Relaxed structures from a DFT study of a free-standing (010) film of 4 cation layers cut from monoclinic (P21/c) HfO2; bare

They can include metastable forms, forms that only their symmetry keeps from distorting, and reference structures, such as a clean host or a free molecule. Many lattices were held, and may come from another functional. Learned potentials proposed many of the starting structures, and made any amorphous part.

A film (8 Hf and 16 O atoms), relaxed in r2SCAN+rVV10:
24
Lattice="5.0868 0 0 0.8486 5.1799 0 0 0 23.6" pbc="T T F"
O 2.55 0.069 7.006
O 5.518 2.658 7.006
Hf 1.496 1.369 8.055
Hf 4.464 3.959 8.055
O 0.014 0.072 8.833
O 2.981 2.662 8.833
O 2.585 0.092 9.627
O 0.466 2.682 9.627
Hf 4.027 1.368 10.441
Hf 1.908 3.958 10.441
O 0.474 0.475 11.415
O 3.441 3.065 11.415
O 3.018 0.475 12.185
O 0.898 3.064 12.185
Hf 1.485 1.368 13.159
Hf 4.453 3.958 13.159
O 0.044 0.091 13.973
O 3.012 2.681 13.973
O 2.56 0.072 14.768
O 0.441 2.661 14.768
Hf 4.043 1.368 15.545
Hf 1.924 3.958 15.545
O 0.012 0.069 16.594
O 2.98 2.659 16.594

A film (8 Hf and 16 O atoms), relaxed in r2SCAN+rVV10 with its symmetry held:
24
Lattice="5.0868 0 0 0.8486 5.1799 0 0 0 23.8" pbc="T T F"
O 2.692 0.079 7.005
O 0.881 3.19 7.07
Hf 1.656 1.529 7.916
Hf 4.408 3.82 8.102
O 4.917 1.543 8.702
O 2.792 2.773 9.137
O 2.265 0.209 9.499
O 5.43 4.271 9.761
Hf 3.898 1.089 10.385
Hf 2.114 4.108 10.801
O 0.488 0.779 11.476
O 3.223 2.51 11.738
O 3.647 5.1 12.062
O 0.913 3.369 12.324
Hf 1.69 1.518 12.999
Hf 4.322 3.679 13.415
O 5.006 1.681 14.039
O 2.689 2.799 14.301
O 2.368 0.183 14.663
O 5.341 4.133 15.098
Hf 3.984 1.23 15.698
Hf 2.08 4.118 15.884
O 0.456 0.6 16.73
O 3.116 2.668 16.795

A film (8 Hf and 16 O atoms), relaxed in r2SCAN+rVV10:
24
Lattice="5.0868 0 0 0.8486 5.1799 0 0 0 23.8" pbc="T T F"
O 2.697 0.075 7.008
O 0.875 3.177 7.053
Hf 1.658 1.526 7.913
Hf 4.412 3.809 8.097
O 4.922 1.553 8.711
O 2.79 2.772 9.129
O 2.258 0.211 9.503
O 5.432 4.274 9.748
Hf 3.895 1.084 10.384
Hf 2.111 4.103 10.8
O 0.476 0.762 11.49
O 3.217 2.503 11.735
O 3.641 5.092 12.063
O 0.901 3.353 12.31
Hf 1.687 1.513 12.999
Hf 4.32 3.674 13.415
O 5.008 1.685 14.049
O 2.684 2.8 14.296
O 2.366 0.182 14.668
O 5.347 4.142 15.087
Hf 3.987 1.222 15.701
Hf 2.083 4.116 15.885
O 0.454 0.59 16.741
O 3.123 2.667 16.792
